Relaxed structures: In0.125Al0.25Ga0.625As/GaAs0.625Sb0.375 on GaAs0.625Sb0.375(110)

Each layer is strained to the substrate's lattice, and an alloy is one quasirandom cell.

Bulk In0.125Al0.25Ga0.625As, strained in its (110) plane (4 Al, 16 As, 10 Ga and 2 In atoms), relaxed in r2SCAN+rVV10:
32
Lattice="8.235 0 0 0 11.646 0 0 0 7.9919" pbc="T T T"
As 6.174 4.46 0.914
As 2.062 4.383 1
Ga 0.011 5.84 0.984
Ga 4.107 5.839 0.983
As 2.154 10.091 0.991
As 6.086 10.115 0.999
In 0.015 11.603 0.977
Ga 4.106 11.603 0.977
As 4.02 1.378 2.993
Al 2.077 2.925 3.01
In 6.159 2.905 3.006
As 0 7.292 2.998
As 4.116 7.266 3.011
Al 2.076 8.696 3.017
Ga 6.157 8.697 3.017
As 0.104 1.466 3.091
As 2.073 4.4 4.995
Ga 0.013 5.842 5.011
Ga 4.107 5.833 5.009
As 2.053 10.18 5.007
As 6.179 10.2 4.997
Al 0.013 11.624 5.019
Ga 4.104 11.609 5.014
As 6.167 4.478 5.075
As 8.231 1.559 6.903
As 4.116 1.47 6.993
Al 2.07 2.933 6.981
Ga 6.159 2.938 6.977
As 0.011 7.313 6.993
As 4.104 7.288 6.978
Ga 2.075 8.7 6.975
Ga 6.156 8.702 6.975

A superlattice of the two layers (8 Al, 52 As, 52 Ga, 4 In and 12 Sb atoms), relaxed in r2SCAN:
128
Lattice="8.235 0 0 0 11.646 0 0 0 32.4643" pbc="T T T"
As 6.192 4.421 0.945
Ga 4.093 11.585 0.949
As 2.047 4.339 1.031
Ga 0.019 5.812 0.987
As 2.136 10.091 1.036
As 6.099 10.119 1.041
In 0.019 11.608 0.967
Ga 4.103 5.738 1.112
As 4.023 1.349 2.988
Al 2.07 2.878 3.03
In 6.168 2.866 3.035
As 0 7.272 3.002
Al 2.075 8.671 3.046
Ga 6.158 8.681 3.045
As 0.105 1.428 3.116
As 4.117 7.245 3.068
As 2.076 4.372 5.006
Ga 0.015 5.815 5.019
As 2.055 10.15 5.036
As 6.179 10.174 5.023
Al 0.015 11.589 5.045
Ga 4.104 11.582 5.021
As 6.168 4.452 5.1
Ga 4.107 5.809 5.054
As 0.001 1.528 6.931
As 4.115 1.445 7.004
Al 2.07 2.906 6.994
Ga 6.164 2.91 7.004
As 0.011 7.282 7.009
As 4.105 7.26 7.017
Ga 2.075 8.673 7.006
Ga 6.157 8.674 6.993
As 6.177 4.424 8.94
As 2.061 4.346 9.009
Ga 0.013 5.807 8.995
Ga 4.107 5.8 8.998
As 2.151 10.07 9.01
As 6.088 10.096 8.994
In 0.014 11.587 9.013
Ga 4.105 11.58 8.987
As 4.021 1.352 11.012
Al 2.076 2.895 11.023
In 6.157 2.885 11.049
As 4.118 7.234 11.011
As 0 7.264 11.007
Al 2.078 8.663 11.025
Ga 6.156 8.67 10.994
As 0.102 1.441 11.143
As 2.069 4.374 12.999
Ga 0.022 5.813 13.024
Ga 4.097 5.816 13.014
As 2.056 10.143 13.013
As 6.178 10.17 12.96
Ga 4.101 11.578 13.036
As 6.17 4.457 13.129
Al 0.018 11.578 13.063
Ga 6.174 8.648 14.9
As 0.016 1.479 14.991
As 4.1 1.477 14.999
Al 2.049 2.901 14.976
Ga 6.184 2.882 15.018
As 0.019 7.271 15.017
As 4.096 7.275 14.974
Ga 2.058 8.718 15.018
Ga 4.116 5.723 16.884
Ga 0.085 0.097 17.019
Ga 4.021 0.074 17.047
As 2.046 4.352 16.98
As 6.187 4.352 16.981
Ga 0.003 5.794 17.011
As 2.036 10.248 16.969
Sb 6.187 10.227 16.987
Ga 6.177 2.881 18.946
Ga 1.967 8.792 18.937
As 0.028 1.547 19.014
As 4.083 1.538 19.049
Ga 2.051 2.979 19.046
As 0.05 7.243 19.039
Sb 4.085 7.255 18.986
Ga 6.284 8.659 19.056
Ga 0.002 0.248 21.107
Ga 4.112 0.181 21.127
As 2.016 4.336 21.122
Sb 6.2 4.354 21.109
Ga 3.995 5.741 21.087
Ga 0.105 5.895 21.127
Sb 2.02 10.273 21.105
Sb 6.214 10.267 21.112
As 0.026 1.542 23.2
As 4.088 1.53 23.213
Ga 2.046 2.959 23.189
As 0.045 7.257 23.21
Sb 4.09 7.261 23.185
Ga 6.284 8.682 23.184
Ga 6.185 2.873 23.266
Ga 1.969 8.793 23.272
Ga 0.09 0.121 25.213
Ga 4.012 0.077 25.234
As 6.206 4.347 25.219
As 2.036 4.35 25.235
Ga 4.12 5.657 25.226
Ga 0.01 5.802 25.234
As 2.018 10.272 25.227
Sb 6.201 10.25 25.26
As 0.028 1.541 27.221
Ga 6.186 2.865 27.163
Ga 1.963 8.8 27.19
As 4.085 1.532 27.252
Ga 2.044 2.963 27.282
As 0.047 7.253 27.266
Sb 4.085 7.268 27.267
Ga 6.285 8.677 27.339
Ga 4.118 0.183 29.34
Ga 8.233 0.255 29.311
Sb 6.195 4.349 29.311
As 2.019 4.334 29.361
Ga 4.001 5.733 29.35
Ga 0.095 5.896 29.355
Sb 2.02 10.282 29.357
Sb 6.216 10.27 29.412
As 4.105 1.494 31.447
As 0.011 1.585 31.369
Ga 2.067 2.96 31.435
As 0.031 7.269 31.437
Ga 6.164 2.902 31.483
Sb 4.101 7.235 31.453
Ga 1.99 8.742 31.486
Ga 6.259 8.707 31.517
